Relaxed structures: F-43m CuI(110) on P3221 SiO2(01-11)

4 cells of CuI(110) on 3 of SiO2(01-11), with [1-12] along [1-213]; the film is strained by −0.3% and −1.0% in the plane and +0.7% along its normal. The learned potential PET-MAD placed the film on the substrate, for up to three pairs of terminations. DFT then relaxed up to 6 Å on each side of the interface, with the rest of the substrate held and the rest of the film rigid, and the same atoms of each slab alone.

The strained slab of F-43m CuI(110) alone (36 Cu and 36 I atoms), relaxed in r2SCAN+rVV10:
72
Lattice="-2.437 6.8404 0 -12.185 -6.8404 0 0 0 30.72" pbc="T T F"
I -11.534 -4.45 6.705
I -9.095 -1.027 6.706
I -6.66 2.39 6.705
I -4.221 5.813 6.706
Cu -12.141 -6.57 7.949
Cu -7.267 0.27 7.949
Cu -9.706 -3.148 7.952
Cu -4.832 3.692 7.952
Cu -12.748 -3.993 8.878
Cu -10.312 -0.572 8.879
Cu -3.001 -0.573 8.879
Cu -7.874 2.847 8.878
I -12.832 -1.267 9.027
I -5.521 -1.267 9.027
I -10.394 2.153 9.028
I -3.083 2.153 9.028
Cu -9.222 -3.724 11.02
Cu -14.096 -0.304 11.02
Cu -6.785 -0.304 11.02
Cu -4.348 3.117 11.02
I -11.669 -4.573 11.166
I -9.232 -1.153 11.166
I -6.795 2.268 11.166
I -4.358 5.688 11.166
Cu -12.925 -3.703 13.244
I -12.935 -1.119 13.243
I -5.624 -1.119 13.243
Cu -10.488 -0.283 13.244
Cu -3.177 -0.283 13.244
I -10.498 2.301 13.243
I -3.187 2.301 13.243
Cu -8.051 3.137 13.244
I -11.716 -4.54 15.373
Cu -9.27 -3.703 15.374
I -9.279 -1.119 15.373
Cu -14.144 -0.283 15.374
Cu -6.833 -0.283 15.374
I -6.842 2.301 15.373
Cu -4.396 3.137 15.374
I -4.405 5.721 15.373
Cu -12.925 -3.703 17.504
I -12.935 -1.119 17.503
I -5.624 -1.119 17.503
Cu -10.488 -0.283 17.504
Cu -3.177 -0.283 17.504
I -10.498 2.301 17.503
I -3.187 2.301 17.503
Cu -8.051 3.137 17.504
I -11.644 -4.58 19.56
I -9.207 -1.16 19.56
I -6.77 2.26 19.56
I -4.333 5.681 19.56
Cu -9.212 -3.727 19.776
Cu -14.086 -0.307 19.776
Cu -6.775 -0.307 19.776
Cu -4.338 3.114 19.776
I -12.782 -1.275 21.728
I -5.471 -1.275 21.728
I -10.345 2.145 21.728
I -3.034 2.145 21.728
Cu -12.696 -3.984 21.849
Cu -10.259 -0.564 21.849
Cu -2.948 -0.564 21.849
Cu -7.822 2.856 21.849
Cu -12.149 -6.569 22.722
Cu -9.712 -3.149 22.722
Cu -7.275 0.272 22.722
Cu -4.838 3.692 22.722
I -11.487 -4.483 24.015
I -9.05 -1.063 24.015
I -6.612 2.357 24.015
I -4.176 5.777 24.015
